Relaxed structures: Pnma LaCrO3(100) on F-43m ZnSe(110)

1 cell of LaCrO3(100) on 2 of ZnSe(110), with [001] along [001]; the film is strained by +3.1% and +2.4% in the plane and −1.9% along its normal. The learned potential PET-MAD placed the film on the substrate, for up to three pairs of terminations. DFT then relaxed up to 6 Å on each side of the interface, with the rest of the substrate held and the rest of the film rigid, and the same atoms of each slab alone.

The strained slab of Pnma LaCrO3(100) alone (14 Cr, 14 La and 42 O atoms), relaxed in r2SCAN+rVV10:
70
Lattice="0 5.6447 0 -7.9828 0 0 0 0 32" pbc="T T F"
O -3.891 4.109 7.037
O -0.109 4.111 7.037
La -5.991 3.254 7.881
Cr -3.941 0.092 8.016
Cr -0.061 0.093 8.017
O -2.001 0.548 7.959
La -2.001 3.125 8.028
O -5.992 5.632 8.058
O -7.757 1.871 9.033
O -4.227 1.87 9.034
O -3.751 4.759 9.588
O -0.252 4.76 9.59
La -5.991 0.343 10.513
O -2 2.757 10.593
Cr -3.997 3.094 10.615
Cr -0.004 3.094 10.613
O -5.992 3.456 10.6
La -2.003 0.318 10.749
O -7.715 1.529 11.793
O -4.272 1.53 11.792
O -3.73 4.318 12.154
O -0.262 4.315 12.156
La -5.997 3.067 13.215
Cr -3.995 0.272 13.305
Cr -0.005 0.271 13.305
O -2.013 0.664 13.265
O -5.98 5.529 13.342
La -1.995 3.122 13.395
O -7.692 1.824 14.504
O -4.295 1.837 14.506
O -3.702 4.644 14.787
O -0.306 4.659 14.786
La -5.985 0.302 15.899
O -1.989 2.707 15.949
Cr -3.996 3.094 15.988
Cr -0.003 3.094 15.987
O -6.004 3.486 16.023
La -2.006 0.242 16.078
O -7.683 1.532 17.192
O -4.291 1.546 17.19
O -3.693 4.354 17.466
O -0.299 4.367 17.469
O -2.013 0.664 18.632
La -5.997 3.067 18.581
Cr -3.995 0.272 18.672
Cr -0.005 0.271 18.671
O -5.98 5.529 18.708
La -1.995 3.122 18.762
O -7.692 1.824 19.87
O -4.295 1.837 19.872
O -3.699 4.632 20.189
O -0.296 4.628 20.185
La -5.988 0.261 21.221
O -1.998 2.723 21.421
Cr -7.974 3.085 21.403
Cr -4.011 3.087 21.4
O -5.996 3.478 21.401
La -2.001 0.176 21.524
O -7.673 1.468 22.436
O -4.304 1.47 22.438
O -3.746 4.318 23.038
O -0.254 4.32 23.044
O -2.004 0.514 23.921
Cr -7.883 0.396 23.994
Cr -4.095 0.398 23.995
La -5.992 2.998 24.023
O -5.989 5.461 24.105
La -2.002 2.846 24.204
O -7.885 1.964 25.043
O -4.101 1.968 25.044

The interface (14 Cr, 14 La, 42 O, 20 Se and 20 Zn atoms), relaxed in r2SCAN+rVV10:
110
Lattice="0 5.6447 0 -7.9828 0 0 0 0 51.84" pbc="T T F"
Se -3.995 4.357 6.817
Se -0.003 4.357 6.817
Zn -5.992 3.236 7.449
Zn -2 3.236 7.449
Zn -3.991 5.633 8.885
Zn 0.001 5.633 8.885
Se -5.988 1.408 8.987
Se -1.996 1.408 8.987
Se -3.991 4.252 10.941
Se 0 4.252 10.941
Zn -5.986 2.833 10.985
Zn -1.994 2.833 10.985
Zn -3.991 0 12.955
Zn 0 0 12.955
Se -5.987 1.411 12.955
Se -1.996 1.411 12.955
Zn -5.987 2.822 14.95
Zn -1.996 2.822 14.95
Se -3.991 4.234 14.95
Se 0 4.234 14.95
Zn -3.991 0 16.946
Zn 0 0 16.946
Se -5.987 1.411 16.946
Se -1.996 1.411 16.946
Zn -5.987 2.822 18.942
Zn -1.996 2.822 18.942
Se -3.991 4.234 18.942
Se 0 4.234 18.942
Zn -3.986 0.096 20.872
Se -6.028 1.398 20.942
Se -1.937 1.386 20.896
Zn -7.969 5.522 21.039
Zn -1.945 2.869 22.81
Se -3.978 4.238 22.78
Zn -5.998 2.899 22.853
Se -7.97 4.284 23.164
Se -2.304 1.553 24.84
Zn -4.053 5.415 24.822
Zn -7.98 1.607 25.121
Se -5.643 1.688 25.052
O -4.208 4.632 26.61
O -0.216 2.459 26.94
Cr -4.384 0.558 27.737
La -2.391 3.367 27.657
La -6.31 3.578 27.72
O -6.375 0.338 27.928
Cr -0.358 0.776 27.916
O -2.352 0.946 27.947
O -4.567 2.263 28.813
O -0.594 4.635 28.763
O -4.158 5.073 29.212
O -0.146 1.756 29.469
La -2.352 0.65 30.394
O -2.347 3.159 30.388
Cr -4.341 3.511 30.378
Cr -0.337 3.478 30.401
O -6.332 3.813 30.381
La -6.262 0.634 30.469
O -0.587 5.075 31.547
O -4.569 2.065 31.724
O -4.032 4.887 31.74
O -0.08 2.304 31.98
O -6.309 0.255 33.046
La -2.311 3.497 32.995
Cr -4.301 0.648 33.086
Cr -0.308 0.647 33.086
O -2.294 1.035 33.122
La -6.291 3.442 33.176
O -4.006 4.74 34.284
O -0.609 4.727 34.286
O -4.603 1.905 34.566
O -0.015 1.919 34.567
La -2.299 0.618 35.679
O -6.286 3.857 35.73
O -2.318 3.078 35.803
Cr -4.3 3.47 35.768
Cr -0.31 3.47 35.769
La -6.303 0.677 35.859
O -3.997 5.032 36.972
O -0.605 5.017 36.971
O -4.595 2.197 37.25
O -0.007 2.209 37.247
O -6.309 0.255 38.413
La -2.311 3.497 38.362
Cr -4.301 0.648 38.452
Cr -0.308 0.647 38.452
O -2.294 1.035 38.489
La -6.291 3.442 38.542
O -4.006 4.74 39.651
O -0.609 4.727 39.653
O -4.615 1.977 39.834
O -7.922 1.911 40.009
La -2.419 0.585 41.117
Cr -4.254 3.42 41.144
Cr -0.308 3.511 41.099
O -2.187 3.001 41.187
O -6.32 3.81 41.238
La -6.279 0.688 41.303
O -4.487 1.922 42.318
O -0.546 5.089 42.251
O -3.904 4.716 42.467
O -0.022 2.13 43.114
La -2.239 3.517 43.808
Cr -0.485 0.486 43.872
O -2.388 0.889 43.906
La -6.213 3.674 43.931
O -5.914 0.318 43.973
Cr -4.258 1.128 44.003
O -4.275 2.779 44.902
O -0.36 4.614 44.877

The strained slab of Pnma LaCrO3(100) alone (14 Cr, 14 La and 42 O atoms), relaxed in r2SCAN+rVV10:
70
Lattice="0 5.6447 0 -7.9828 0 0 0 0 32" pbc="T T F"
O -4.131 3.679 7.014
O -0.13 1.719 7.059
O -2.219 0.149 8.015
Cr -0.2 0.091 8.021
La -2.259 2.634 7.969
La -6.248 2.78 7.986
O -6.215 5.269 7.997
Cr -4.219 5.314 7.976
O -0.439 3.919 9.027
O -4.447 1.445 9.096
O -3.996 4.342 9.526
O -7.963 1.03 9.62
O -2.193 2.371 10.601
Cr -4.197 2.734 10.622
Cr -0.182 2.718 10.627
O -6.184 3.072 10.605
La -2.157 5.522 10.601
La -6.106 5.544 10.673
O -0.451 4.285 11.793
O -4.438 1.304 11.972
O -3.849 4.108 11.983
O -7.892 1.501 12.172
La -2.157 2.723 13.222
O -2.14 0.261 13.349
O -6.155 5.125 13.272
Cr -4.147 5.519 13.312
Cr -0.154 5.517 13.312
La -6.137 2.668 13.402
O -3.852 3.966 14.511
O -0.454 3.953 14.513
O -7.844 1.145 14.793
O -4.449 1.13 14.793
La -2.145 5.488 15.905
O -2.163 2.303 16.03
Cr -4.146 2.695 15.994
Cr -0.156 2.695 15.995
O -6.132 3.083 15.956
La -6.148 5.547 16.085
O -0.451 4.243 17.197
O -3.843 4.258 17.199
O -7.836 1.435 17.474
O -4.441 1.423 17.476
La -2.157 2.723 18.588
O -6.155 5.125 18.639
O -2.14 0.261 18.715
Cr -4.147 5.519 18.678
Cr -0.154 5.517 18.679
La -6.137 2.668 18.769
O -3.852 3.966 19.877
O -0.454 3.953 19.879
O -4.461 1.203 20.06
O -7.768 1.136 20.235
Cr -0.154 2.737 21.325
La -2.265 5.455 21.344
O -2.033 2.227 21.413
Cr -4.099 2.646 21.37
O -6.166 3.036 21.464
La -6.125 5.558 21.529
O -4.333 1.147 22.544
O -0.391 4.314 22.477
O -3.75 3.942 22.693
O -7.851 1.355 23.34
La -2.085 2.743 24.034
O -2.233 0.114 24.132
Cr -0.331 5.357 24.099
Cr -4.103 0.354 24.229
La -6.058 2.9 24.157
O -5.76 5.189 24.199
O -4.121 2.005 25.128
O -0.205 3.839 25.103
